Relaxed structures: amorphous Hf58Si30Al12 oxynitride with 24% N

A learned potential made each cell by melting and quenching, and DFT then relaxed it at 0 K.

A cell of the glass, with its volume free (Al5Hf21N15O49Si11), relaxed in r2SCAN+rVV10:
101
Lattice="10.7376 0 0 0 10.7376 0 0 0 10.7376" pbc="T T T"
O 8.837 4.705 0.031
N 6.922 1.498 0.085
O 2.165 10.668 0.114
O 7.588 7.053 0.346
O 7.783 9.628 0.542
O 4.754 8.498 0.633
Al 9.094 8.518 0.621
O 3.876 2.824 0.681
Hf 10.279 3.588 0.844
Hf 5.639 6.735 0.758
O 10.315 9.99 0.854
N 4.565 0.384 0.979
Al 1.625 6.413 1.023
Hf 8.588 0.691 1.293
O 2.559 4.997 1.503
O 0.064 5.553 1.489
Hf 3.269 9.657 1.645
Si 2.822 3.464 1.748
O 1.347 2.685 1.792
O 1.629 8.079 1.794
O 6.617 3.752 1.934
Hf 5.574 2.042 1.966
O 9.607 2.25 2.255
O 9.524 8.112 2.292
O 6.939 0.496 2.453
Al 0.337 9.229 2.478
O 6.243 6.358 2.633
O 1.651 10.517 2.738
O 3.779 6.619 2.912
O 3.634 2.916 3.066
Si 6.849 4.835 3.108
Hf 0.443 1.331 3.194
Hf 10.11 6.391 3.193
O 9.726 10.55 3.297
O 4.488 9.578 3.379
N 8.47 5.071 3.585
O 6.854 8.699 3.772
Al 6.086 10.436 3.795
Hf 5.085 7.704 4.009
N 1.058 5.89 4.124
Si 2.706 6.15 4.071
N 5.645 1.662 4.205
O 0.298 8.505 4.186
N 5.796 4.465 4.375
Hf 8.728 9.148 4.577
O 0.615 1.998 4.958
Hf 4.296 3.071 4.984
O 3.038 4.787 4.995
O 8.972 7.086 4.993
O 8.393 2.421 5.061
N 2.966 7.539 5.136
Si 8.664 5.483 5.244
Si 7.036 1.585 5.263
N 7.219 10.612 5.307
Si 1.451 8.393 5.364
O 10.026 4.729 5.755
O 5.462 6.777 5.792
O 1.759 9.915 5.834
Si 5.928 5.184 5.856
Hf 9.985 2.624 6.244
Hf 1.28 5.426 6.246
O 3.351 1.724 6.351
N 7.509 5.117 6.414
O 9.26 9.341 6.448
O 4.672 9.39 6.526
O 0.789 7.468 6.579
O 4.95 4.248 6.752
O 6.55 1.839 6.868
N 1.007 3.511 7.245
Hf 3.967 7.43 7.237
Hf 3.045 10.452 7.214
Hf 6.195 10.63 7.242
O 9.639 1.046 7.539
Al 2.426 2.52 7.634
O 2.901 5.771 7.601
Si 9.255 10.166 7.821
Si 7.879 4.695 8.012
N 9.193 3.608 8.159
O 0.152 5.743 8.22
O 2.613 8.689 8.151
O 1.95 1.007 8.542
Si 0.073 4.148 8.538
O 5.236 6.695 8.536
N 7.692 10.472 8.583
O 8.155 6.141 8.693
Hf 0.797 7.638 8.73
N 4.764 0.182 8.826
O 6.671 3.895 8.789
Hf 4.677 4.746 8.809
N 10.489 9.52 8.802
O 3.538 3.047 8.866
Hf 8.018 1.946 9.112
Hf 0.388 0.283 9.927
O 0.699 3.725 9.963
Hf 3.526 1.291 10.093
O 1.89 6.917 10.14
Si 8.666 6.2 10.208
O 9.871 7.326 10.265
N 9.635 1.67 10.387
Hf 6.053 10.363 10.481
O 4.895 5.182 10.713

A cell of the glass, with its volume free (Al4Hf22N16O48Si11), relaxed in r2SCAN+rVV10:
101
Lattice="10.8157 0 0 0 10.8157 0 0 0 10.8157" pbc="T T T"
O 8.291 5.559 0.374
O 9.477 3.183 0.506
O 1.477 2.838 0.683
N 5.076 5.577 0.661
O 4.193 2.993 0.755
Hf 3.071 6.024 0.841
Hf 2.408 9.259 0.833
Hf 2.89 1.579 1.178
O 0.295 9.233 1.155
Al 6.734 5.644 1.292
Si 8.996 4.399 1.396
Si 7.531 10.768 1.411
O 6.266 0.924 1.469
O 7.002 9.282 1.825
Hf 0.141 7.273 1.902
Hf 5.834 2.8 1.958
N 2.147 7.613 2.068
O 10.122 5.284 2.225
O 3.608 10.274 2.216
N 7.619 4.043 2.337
O 8.695 0.495 2.369
O 1.525 0.997 2.585
O 6.918 6.726 2.593
O 2.857 5.235 2.763
O 9.13 8.108 2.891
Si 7.474 8.185 2.89
O 4.076 1.837 3.067
O 10.419 2.897 3.086
O 5.31 4.168 3.539
Si 4.035 0.228 3.591
Si 0.801 1.877 3.667
Hf 8.862 1.802 3.794
O 6.818 2.153 4.003
Hf 2.659 7.056 3.996
O 4.494 7.861 3.967
N 0.439 6.736 4.16
O 5.551 10.703 4.171
Hf 3.435 3.99 4.324
Hf 10.581 4.714 4.344
O 1.581 3.08 4.447
Hf 7.163 4.587 4.371
O 7.049 8.464 4.449
Al 9.556 7.5 4.501
O 10.607 0.931 4.57
O 8.813 5.888 4.688
O 3.061 0.071 4.842
Si 6.529 0.853 5.007
Si 5.663 7.735 5.054
O 8.94 3.497 5.159
O 6.208 6.153 5.197
O 8.099 0.429 5.264
O 2.829 5.57 5.361
O 2.203 8.319 5.65
N 9.874 8.592 5.88
O 4.077 3.287 6.089
Al 2.629 9.942 6.218
O 0.335 4.942 6.34
Hf 9.967 0.079 6.431
O 5.895 1.379 6.373
O 6.647 3.975 6.398
Hf 0.789 7.047 6.461
N 5.256 7.871 6.665
Si 5.428 2.888 6.835
O 1.087 10.602 6.871
O 10.068 1.886 7.147
Hf 6.507 6.15 7.257
Hf 9.078 3.57 7.393
Si 9.216 8.368 7.418
O 7.646 7.882 7.71
N 3.467 9.992 7.881
Hf 1.628 4.378 8.123
O 8.163 5.325 8.145
N 2.112 6.751 8.071
N 10.322 7.31 8.119
Hf 4.018 7.847 8.246
N 9.121 9.933 8.165
N 5.319 2.876 8.486
N 1.795 2.448 8.597
O 8.024 2.413 8.623
O 5.094 5.9 8.58
Hf 1.84 0.401 8.723
N 10.546 4.311 8.886
O 6.184 0.517 9.33
Si 6.602 2.154 9.333
Hf 7.343 9.401 9.254
Al 4.55 10.509 9.31
Hf 9.55 6.094 9.546
Si 1.505 7.439 9.539
O 5.41 8.91 9.466
O 1.113 9.105 9.466
O 0.118 0.62 9.932
Hf 4.733 4.253 9.929
O 2.803 4.827 9.923
Hf 0.15 2.621 10.133
O 8.635 8.123 10.224
Hf 10.106 9.613 10.239
N 3.05 7.753 10.366
N 3.147 0.191 10.451
O 6.514 3.051 10.716
N 0.484 6.637 10.711
O 8.242 10.584 10.762

A cell of the glass, with its volume free (Al5Hf21N15O49Si11), relaxed in r2SCAN+rVV10:
101
Lattice="10.7203 0 0 0 10.7203 0 0 0 10.7203" pbc="T T T"
O 1.364 0.133 0.072
N 6.612 10.169 0.064
N 3.405 9.196 0.341
O 0.626 5.727 0.382
Hf 7.043 8.177 0.449
Hf 5.1 2.942 0.618
O 0.701 2.437 0.733
Si 4.035 7.652 0.715
Si 10.601 7.095 0.848
N 8.949 1.884 0.921
Hf 2.506 4.971 0.941
O 0.773 8.473 0.905
O 8.778 4.531 0.991
O 3.032 2.803 1.172
Hf 10.49 0.512 1.451
O 5.354 7.694 1.732
O 4.52 4.676 1.769
O 2.916 6.886 1.839
O 6.416 2.983 2.136
O 7.676 7.968 2.386
O 10.278 6.953 2.481
Hf 8.404 2.979 2.58
O 1.657 0.553 2.814
N 1.572 4.581 2.784
O 9.786 9.976 2.936
Hf 1.976 2.574 2.976
Al 9.206 8.309 3.1
O 10.344 2.09 3.22
Al 6.08 7.9 3.427
O 7.939 1.193 3.539
Hf 5.403 4.23 3.484
Al 0.137 5.497 3.527
O 6.257 9.706 3.522
O 9.246 4.734 3.647
Hf 2.784 6.739 3.821
O 1.868 8.547 3.922
O 6.748 6.037 3.995
N 4.042 2.6 4.067
Al 2.009 10.244 4.186
Si 6.991 0.125 4.307
O 7.174 3.631 4.413
O 4.467 7.802 4.365
O 4.033 5.242 4.646
Hf 9.8 0.744 4.666
Si 7.954 5.047 4.654
O 9.21 7.868 4.799
N 1.082 6.231 4.905
O 3.526 10.64 5.1
Si 4.385 1.337 5.191
O 1.724 2.444 5.221
O 5.94 0.863 5.325
O 0.561 10.26 5.252
Hf 0.453 8.052 5.511
O 8.157 10.461 5.455
Hf 3.242 3.873 5.835
N 6.458 8.457 6.072
N 8.529 5.349 6.187
Hf 4.449 8.701 6.245
N 9.987 2.011 6.321
O 4.192 2.149 6.633
Si 0.871 2.464 6.64
Hf 8.108 7.384 6.609
O 2.213 8.356 6.559
O 1.423 3.998 7.044
O 10.063 7.887 7.246
Hf 7.153 10.099 7.28
O 6.925 3.484 7.489
N 3.857 4.676 7.647
Si 7.847 4.768 7.629
O 4.988 9.928 7.746
O 6.828 6.078 7.846
Si 10.018 1.292 7.904
O 3.922 7.481 7.925
N 1.039 1.592 8.135
Si 2.26 7.729 8.08
N 9.11 10.623 8.137
Si 2.285 4.773 8.267
O 1.627 6.241 8.271
O 6.578 0.949 8.357
Hf 5.394 2.628 8.402
O 7.829 8.482 8.421
O 9.307 2.27 9.02
O 8.82 4.818 8.995
Hf 5.158 6.11 9.062
N 1.351 8.754 9.075
Hf 9.82 8.877 9.058
O 1.993 3.979 9.678
N 4.127 1.464 9.826
O 5.01 4.185 9.801
Hf 4.871 10.163 9.782
Hf 2.137 1.844 9.993
O 5.296 8.035 10.006
Hf 7.938 0.838 10.056
O 6.676 2.466 10.208
O 3.592 6.347 10.428
Hf 9.908 3.373 10.546
Al 8.341 5.727 10.452
O 6.697 6.16 10.532
N 9.188 7.373 10.637
Si 1.806 9.265 10.622
O 9.511 10.197 10.713

A cell of the glass, with its volume free (Al4Hf22N16O50Si12), relaxed in r2SCAN+rVV10:
104
Lattice="11.1283 0 0 0 11.1283 0 0 0 11.1283" pbc="T T T"
O 3.597 8.36 0.103
Hf 4.302 10.321 0.24
Si 10.796 8.226 0.265
O 9.734 2.623 0.669
O 7.334 5.453 0.717
Si 9.463 10.792 0.826
N 4.462 1.31 0.872
O 4.212 5.756 0.941
O 9.517 9.118 0.917
O 6.789 2.847 1.196
Hf 8.43 7.086 1.266
O 0.871 8.441 1.282
O 2.422 10.832 1.295
Hf 2.611 4.178 1.466
O 1.894 2.331 1.622
O 10.703 0.242 1.704
O 8.217 0.382 1.664
Si 2.993 1.165 1.828
Hf 5.783 4.537 1.76
O 5.68 10.144 1.757
Hf 6.32 1.022 2.118
O 1.29 5.219 2.418
Hf 9.626 2.036 2.519
N 4.151 3.586 2.646
Hf 1.03 9.916 2.558
O 7.715 8.209 2.732
O 9.843 6.994 2.809
N 9.418 4.113 3.004
O 3.212 0.752 3.396
O 7.673 2.268 3.479
N 6.628 4.948 3.545
O 2.297 8.847 3.457
Hf 6.169 9.179 3.544
Hf 10.891 5.416 3.604
N 5.08 7.288 3.723
Si 8.005 3.965 3.895
O 6.052 0.33 3.958
O 10.988 1.756 4.043
O 10.627 9.96 3.978
Si 3.882 3.447 4.333
Al 3.562 8.107 4.329
Hf 9.342 8.282 4.397
Si 5.48 5.861 4.532
O 2.4 2.887 4.722
O 4.515 9.553 4.75
O 4.138 4.948 4.875
O 7.666 9.501 4.867
O 4.899 2.359 5.035
O 11.018 6.924 5.032
Hf 4.205 0.352 5.081
Si 0.82 2.689 5.063
O 0.234 4.176 5.172
O 8.101 3.677 5.461
Hf 7.023 1.98 5.636
O 8.371 7.032 5.634
Hf 10.353 0.116 5.747
O 2.687 7.808 5.847
N 8.492 0.64 6.13
O 5.993 6.071 6.06
O 10.011 9.2 6.231
O 0.722 1.582 6.267
Al 7.401 10.203 6.523
O 5.814 0.123 6.625
Si 7.107 7.074 6.606
N 2.888 10.803 6.646
Hf 0.838 6.823 6.759
O 6.47 8.573 6.941
Si 2.7 9.084 6.898
O 6.451 2.978 7.222
O 1.926 5.358 7.367
N 1.228 8.69 7.694
N 10.67 0.05 7.992
Hf 1.501 0.703 8.088
O 3.769 8.739 8.105
O 7.43 6.689 8.161
Hf 10.229 9.185 8.2
O 10.484 6.745 8.317
N 8.222 9.9 8.305
Hf 4.529 10.938 8.317
O 1.8 2.532 8.593
Si 6.323 2.517 8.734
Al 8.926 0.456 8.833
N 4.844 1.679 8.967
Hf 2.016 4.413 9.074
Hf 6.775 8.693 9.086
N 7.832 1.859 9.289
Hf 2.212 8.762 9.579
N 2.723 10.736 9.575
O 8.824 4.884 9.682
Si 10.215 5.811 9.693
O 0.265 4.705 9.806
Hf 6.848 5.708 9.801
O 5.183 6.823 9.821
N 5.58 10.09 9.842
N 6.07 3.799 9.96
O 2.553 6.45 10
O 0.182 8.925 10.023
O 9.495 11.117 10.427
Al 4.53 2.542 10.516
O 7.536 7.692 10.636
O 3.214 3.731 10.659
Hf 8.196 3.172 10.765
Si 3.917 6.787 10.83
N 10.128 6.739 11.11

A cell of the glass, with its volume free (Al5Hf21N15O47Si10), relaxed in r2SCAN+rVV10:
98
Lattice="10.7318 0 0 0 10.7318 0 0 0 10.7318" pbc="T T T"
Hf 5.768 2.504 0.077
O 7.688 3.66 0.183
Si 0.237 10.317 0.332
O 2.875 0.311 0.5
O 3.914 5.744 0.537
O 6.956 8.26 0.606
O 2.41 3.474 0.722
Al 3.02 7.322 0.797
Hf 8.867 1.672 0.926
N 0.961 8.998 1.031
N 0.291 0.921 1.43
N 5.469 1.05 1.431
Si 3.532 4.407 1.442
O 7.778 10.478 1.43
O 3.818 8.723 1.503
Hf 5.59 9.749 1.528
O 9.407 6.437 1.642
N 5.05 3.615 1.936
N 1.913 6.723 2.085
Hf 1.147 2.581 2.155
Hf 7.597 7.283 2.178
Hf 2.456 10.153 2.231
N 9.99 3.434 2.375
Hf 0.168 7.786 2.4
Al 9.707 5.163 2.837
O 8.337 1.606 2.941
N 5.954 6.211 2.905
O 9.076 8.605 3.01
O 2.774 1.488 3.061
Hf 4.836 1.64 3.204
N 3.188 4.651 3.16
Si 5.033 4.825 3.23
O 6.536 8.83 3.26
O 4.242 10.202 3.373
Si 2.008 5.919 3.548
Hf 8.172 10.357 3.493
O 1.286 9.196 3.681
N 0.304 5.896 3.943
O 8.347 5.984 4.019
O 6.323 0.479 4.133
Hf 9.578 2.367 4.314
O 0.889 2.607 4.285
O 9.946 0.277 4.545
Al 5.379 9.41 4.542
O 5.516 4.557 4.801
O 2.683 6.475 4.918
Hf 6.481 6.266 4.954
O 4.554 1.969 5.296
O 4.921 7.724 5.262
Hf 2.608 2.376 5.362
Hf 0.621 9.827 5.436
O 7.567 9.763 5.482
O 9.334 4.133 5.605
Hf 9.785 6.188 5.636
O 10.147 8.23 5.749
N 7.955 2.093 5.799
O 2.108 0.511 5.967
Si 3.47 7.258 6.066
O 4.925 10.149 6.099
Hf 6.543 0.772 6.2
N 7.773 6.994 6.617
N 2.456 8.561 6.615
Al 3.338 10.2 6.729
Si 8.835 3.099 6.813
O 2.622 3.346 7.017
Hf 8.681 9.107 6.987
O 10.216 2.307 7.191
O 10.677 5.674 7.288
O 3.94 6.237 7.258
O 10.411 10.211 7.335
O 7.475 10.603 7.893
O 8.142 3.705 8.152
Si 7.156 7.167 8.212
O 5.694 8 8.288
N 3.409 10.299 8.515
Hf 10.578 1.075 8.709
Hf 1.818 8.609 8.686
O 8.226 8.278 8.841
Si 0.194 5.802 8.876
Hf 2.785 3.508 8.954
O 1.754 1.75 9.149
O 6.696 5.924 9.118
Hf 4.671 6.139 9.141
O 0.376 7.381 9.161
Al 4.606 9.074 9.164
O 1.563 5.02 9.268
O 4.627 4.178 9.351
O 4.156 1.876 9.647
O 1.081 10.279 9.581
Si 2.991 0.71 9.689
Si 8.737 3.894 9.682
O 9.631 5.241 9.695
N 3.367 7.772 9.717
O 9.792 2.627 9.919
Hf 7.621 9.989 10.014
N 9.529 0.003 10.249
O 7.294 1.344 10.21
O 5.563 9.999 10.228

A cell of the glass, with its volume free (Al4Hf22N16O50Si12), relaxed in r2SCAN+rVV10:
104
Lattice="10.7905 0 0 0 10.7905 0 0 0 10.7905" pbc="T T T"
N 2.863 5.296 0.004
O 3.356 1.4 0.071
Si 0.563 7.246 0.072
N 9.92 8.216 0.104
N 10.467 5.716 0.241
Si 6.107 7.291 0.623
Hf 10.023 3.617 0.714
O 7.65 6.592 0.826
N 1.86 7.763 1.029
O 0.001 1.635 1.087
O 5.889 8.807 1.147
Al 7.004 0.576 1.203
Si 1.715 9.44 1.25
Hf 6.736 4.493 1.352
N 5.23 6.167 1.512
Al 3.202 6.408 1.484
O 7.3 2.398 1.586
O 2.513 3.115 1.577
O 4.983 3.121 1.601
O 3.12 10.072 1.869
Hf 3.428 1.363 2.188
O 8.725 4.553 2.156
O 0.505 10.014 2.206
O 7.872 10.234 2.216
N 5.363 0.606 2.505
Si 0.238 0.841 2.51
Hf 5.003 9.435 2.776
O 0.314 4.347 2.872
O 3.725 7.711 2.948
O 3.232 5.326 3.037
O 6.251 4.454 3.315
Si 9.738 5.18 3.28
O 9.827 6.793 3.269
N 1.547 1.462 3.438
Hf 5.962 2.402 3.443
Hf 2.179 3.655 3.477
Si 8.437 10.668 3.646
N 9.804 0.851 3.656
Hf 5.116 6.079 3.654
O 3.995 2.559 3.894
O 6.085 7.973 3.868
O 1.455 8.044 4.161
O 7.213 0.792 4.342
Si 3.005 8.003 4.421
O 8.619 9.293 4.547
O 9.437 4.834 4.841
Hf 10.381 7.974 4.788
O 3.765 9.435 4.802
Hf 0.405 0.953 5.267
O 6.563 5.862 5.394
N 3.69 6.715 5.386
O 6.83 3.037 5.504
N 2.134 4.153 5.718
Hf 6.963 7.891 5.651
O 0.124 9.764 5.766
O 2.309 1.066 6.106
O 10.742 2.675 6.212
Hf 0.108 4.758 6.154
Si 3.366 5.184 6.184
Hf 6.936 1.093 6.313
Si 6.41 4.459 6.277
O 9.096 0.822 6.409
O 0.463 6.831 6.373
O 8.846 7.734 6.36
O 4.929 1.069 6.463
N 4.73 4.211 6.458
O 7.037 9.807 6.661
Hf 3.47 10.343 6.794
Hf 9.203 9.66 7.031
Hf 3.528 2.528 7.112
Si 3.84 7.382 7.083
N 5.472 7.8 7.126
N 2.669 8.556 7.306
O 7.411 4.623 7.58
O 3.105 5.954 7.68
Al 1.007 7.945 7.756
Hf 9.605 2.329 7.887
N 10.153 4.517 7.992
O 7.584 1.88 8.053
O 10.62 9.107 8.314
O 2.869 0.802 8.455
O 4.77 10.121 8.549
Hf 6.28 8.906 8.636
O 2.633 3.363 8.746
Si 8.631 4.895 8.684
N 10.568 0.936 8.853
O 4.956 2.318 8.894
O 8.198 9.558 8.889
O 8.49 6.423 9.218
O 1.109 7.023 9.271
Hf 1.54 4.992 9.37
Al 4.407 0.733 9.56
O 5.86 7.419 9.839
Hf 1.438 1.422 9.877
Hf 6.896 2.329 9.86
N 8.591 3.685 9.966
Hf 9.74 10.18 10.094
O 0.695 3.319 10.194
O 5.933 4.129 10.325
O 5.903 0.637 10.558
O 8.346 0.739 10.694
Hf 3.948 3.561 10.724
Si 9.062 6.768 10.729
O 1.262 10.264 10.65
